Relaxed surfaces of BiInTe (Pnma)

Miller indices refer to the conventional cell with roughly a = 17.3 Å, b = 4.4 Å, c = 5.7 Å. A slab's termination, or an adsorbate's site, needn't be the most stable one. Unless it was free, the lattice is the bulk crystal's, which may come from another functional.

A (001) slab with H added as an adsorbate (Bi16HIn16Te16, net moment 0.9 μB), relaxed in RPBE with the first 40 atoms held:
49
Lattice="8.9401 0 0 0 17.6087 0 0 0 29.4185" pbc="T T F"
Te 1.118 11.446 6.169
Te 5.588 11.446 6.169
Bi 1.118 8.573 7.667
Bi 5.588 8.573 7.667
In 3.353 11.875 7.96
In 7.823 11.875 7.96
Te 3.353 14.556 9.094
Te 7.823 14.556 9.094
Bi 3.353 9.441 9.638
Bi 7.823 9.441 9.638
In 1.118 5.764 9.672
In 5.588 5.764 9.672
Bi 3.353 0.637 11.042
Bi 7.823 0.637 11.042
In 1.118 14.569 11.008
In 5.588 14.569 11.008
Te 3.353 5.712 11.579
Te 7.823 5.712 11.579
Te 1.118 11.897 12.219
Te 5.588 11.897 12.219
In 3.353 3.04 12.791
In 7.823 3.04 12.791
Bi 1.118 16.972 12.757
Bi 5.588 16.972 12.757
In 3.353 11.844 14.127
In 7.823 11.844 14.127
Bi 1.118 8.168 14.161
Bi 5.588 8.168 14.161
Te 1.118 3.093 14.699
Te 5.588 3.093 14.699
Te 3.353 14.516 15.339
Te 7.823 14.516 15.339
In 1.118 5.764 15.911
In 5.588 5.764 15.911
Bi 3.353 9.441 15.877
Bi 7.823 9.441 15.877
In 1.118 14.569 17.247
In 5.588 14.569 17.247
Bi 3.353 0.637 17.281
Bi 7.823 0.637 17.281
Te 3.363 5.759 17.827
Te 7.811 5.759 17.827
In 3.387 3.075 18.933
In 7.787 3.075 18.932
Bi 1.117 17.055 19.014
Bi 5.588 17.333 19.25
Te 5.588 2.596 20.772
Te 1.116 3.535 20.834
H 1.115 1.919 21.303

A (001) slab with H added as an adsorbate (Bi16HIn16Te16, net moment 0.2 μB), relaxed in RPBE with the first 40 atoms held:
49
Lattice="8.9401 0 0 0 17.6087 0 0 0 29.4185" pbc="T T F"
Te 1.118 11.446 6.169
Te 5.588 11.446 6.169
Bi 1.118 8.573 7.667
Bi 5.588 8.573 7.667
In 3.353 11.875 7.96
In 7.823 11.875 7.96
Te 3.353 14.556 9.094
Te 7.823 14.556 9.094
Bi 3.353 9.441 9.638
Bi 7.823 9.441 9.638
In 1.118 5.764 9.672
In 5.588 5.764 9.672
Bi 3.353 0.637 11.042
Bi 7.823 0.637 11.042
In 1.118 14.569 11.008
In 5.588 14.569 11.008
Te 3.353 5.712 11.579
Te 7.823 5.712 11.579
Te 1.118 11.897 12.219
Te 5.588 11.897 12.219
In 3.353 3.04 12.791
In 7.823 3.04 12.791
Bi 1.118 16.972 12.757
Bi 5.588 16.972 12.757
In 3.353 11.844 14.127
In 7.823 11.844 14.127
Bi 1.118 8.168 14.161
Bi 5.588 8.168 14.161
Te 1.118 3.093 14.699
Te 5.588 3.093 14.699
Te 3.353 14.516 15.339
Te 7.823 14.516 15.339
In 1.118 5.764 15.911
In 5.588 5.764 15.911
Bi 3.353 9.441 15.877
Bi 7.823 9.441 15.877
In 1.118 14.569 17.247
In 5.588 14.569 17.247
Bi 3.353 0.637 17.281
Bi 7.823 0.637 17.281
Te 3.363 5.71 17.78
Te 7.812 5.71 17.78
H 1.114 12.929 17.919
Bi 1.118 16.979 18.931
In 3.212 3.038 19.023
In 7.963 3.038 19.023
Bi 5.588 17.443 19.259
Te 5.588 2.589 20.692
Te 1.118 3.372 20.883

A (001) slab with H added as an adsorbate (Bi16HIn16Te16), relaxed in RPBE with the first 40 atoms held:
49
Lattice="8.9401 0 0 0 17.6087 0 0 0 29.4185" pbc="T T F"
Te 1.118 11.446 6.169
Te 5.588 11.446 6.169
Bi 1.118 8.573 7.667
Bi 5.588 8.573 7.667
In 3.353 11.875 7.96
In 7.823 11.875 7.96
Te 3.353 14.556 9.094
Te 7.823 14.556 9.094
Bi 3.353 9.441 9.638
Bi 7.823 9.441 9.638
In 1.118 5.764 9.672
In 5.588 5.764 9.672
Bi 3.353 0.637 11.042
Bi 7.823 0.637 11.042
In 1.118 14.569 11.008
In 5.588 14.569 11.008
Te 3.353 5.712 11.579
Te 7.823 5.712 11.579
Te 1.118 11.897 12.219
Te 5.588 11.897 12.219
In 3.353 3.04 12.791
In 7.823 3.04 12.791
Bi 1.118 16.972 12.757
Bi 5.588 16.972 12.757
In 3.353 11.844 14.127
In 7.823 11.844 14.127
Bi 1.118 8.168 14.161
Bi 5.588 8.168 14.161
Te 1.118 3.093 14.699
Te 5.588 3.093 14.699
Te 3.353 14.516 15.339
Te 7.823 14.516 15.339
In 1.118 5.764 15.911
In 5.588 5.764 15.911
Bi 3.353 9.441 15.877
Bi 7.823 9.441 15.877
In 1.118 14.569 17.247
In 5.588 14.569 17.247
Bi 3.353 0.637 17.281
Bi 7.823 0.637 17.281
Te 7.822 5.744 17.836
Te 3.353 6.003 17.862
H 3.351 2.435 17.956
In 7.823 3.074 18.947
Bi 1.136 17.407 19.229
Bi 5.569 17.408 19.228
In 3.354 3.639 19.486
Te 1.055 2.717 20.855
Te 5.651 2.716 20.855

A (001) slab with H added as an adsorbate (Bi16HIn16Te16), relaxed in RPBE with the first 40 atoms held:
49
Lattice="8.9401 0 0 0 17.6087 0 0 0 29.4185" pbc="T T F"
Te 1.118 11.446 6.169
Te 5.588 11.446 6.169
Bi 1.118 8.573 7.667
Bi 5.588 8.573 7.667
In 3.353 11.875 7.96
In 7.823 11.875 7.96
Te 3.353 14.556 9.094
Te 7.823 14.556 9.094
Bi 3.353 9.441 9.638
Bi 7.823 9.441 9.638
In 1.118 5.764 9.672
In 5.588 5.764 9.672
Bi 3.353 0.637 11.042
Bi 7.823 0.637 11.042
In 1.118 14.569 11.008
In 5.588 14.569 11.008
Te 3.353 5.712 11.579
Te 7.823 5.712 11.579
Te 1.118 11.897 12.219
Te 5.588 11.897 12.219
In 3.353 3.04 12.791
In 7.823 3.04 12.791
Bi 1.118 16.972 12.757
Bi 5.588 16.972 12.757
In 3.353 11.844 14.127
In 7.823 11.844 14.127
Bi 1.118 8.168 14.161
Bi 5.588 8.168 14.161
Te 1.118 3.093 14.699
Te 5.588 3.093 14.699
Te 3.353 14.516 15.339
Te 7.823 14.516 15.339
In 1.118 5.764 15.911
In 5.588 5.764 15.911
Bi 3.353 9.441 15.877
Bi 7.823 9.441 15.877
In 1.118 14.569 17.247
In 5.588 14.569 17.247
Bi 3.353 0.637 17.281
Bi 7.823 0.637 17.281
Te 3.338 5.681 17.846
Te 7.816 5.751 17.838
H 2.283 17.389 18.674
In 7.711 3.085 18.925
In 3.302 3.011 19.013
Bi 5.587 17.435 19.226
Bi 0.449 17.356 19.684
Te 0.985 2.562 20.764
Te 5.566 2.662 20.798

A (001) slab with H added as an adsorbate (Bi16HIn16Te16), relaxed in RPBE with the first 40 atoms held:
49
Lattice="8.9401 0 0 0 17.6087 0 0 0 29.4185" pbc="T T F"
Te 1.118 11.446 6.169
Te 5.588 11.446 6.169
Bi 1.118 8.573 7.667
Bi 5.588 8.573 7.667
In 3.353 11.875 7.96
In 7.823 11.875 7.96
Te 3.353 14.556 9.094
Te 7.823 14.556 9.094
Bi 3.353 9.441 9.638
Bi 7.823 9.441 9.638
In 1.118 5.764 9.672
In 5.588 5.764 9.672
Bi 3.353 0.637 11.042
Bi 7.823 0.637 11.042
In 1.118 14.569 11.008
In 5.588 14.569 11.008
Te 3.353 5.712 11.579
Te 7.823 5.712 11.579
Te 1.118 11.897 12.219
Te 5.588 11.897 12.219
In 3.353 3.04 12.791
In 7.823 3.04 12.791
Bi 1.118 16.972 12.757
Bi 5.588 16.972 12.757
In 3.353 11.844 14.127
In 7.823 11.844 14.127
Bi 1.118 8.168 14.161
Bi 5.588 8.168 14.161
Te 1.118 3.093 14.699
Te 5.588 3.093 14.699
Te 3.353 14.516 15.339
Te 7.823 14.516 15.339
In 1.118 5.764 15.911
In 5.588 5.764 15.911
Bi 3.353 9.441 15.877
Bi 7.823 9.441 15.877
In 1.118 14.569 17.247
In 5.588 14.569 17.247
Bi 3.353 0.637 17.281
Bi 7.823 0.637 17.281
Te 3.353 5.665 17.824
Te 7.822 5.779 17.837
H 3.331 16.481 17.926
In 7.819 3.102 18.887
In 3.353 3.067 19.237
Bi 1.003 17.515 19.325
Bi 5.699 17.503 19.318
Te 0.983 2.643 20.839
Te 5.721 2.632 20.839
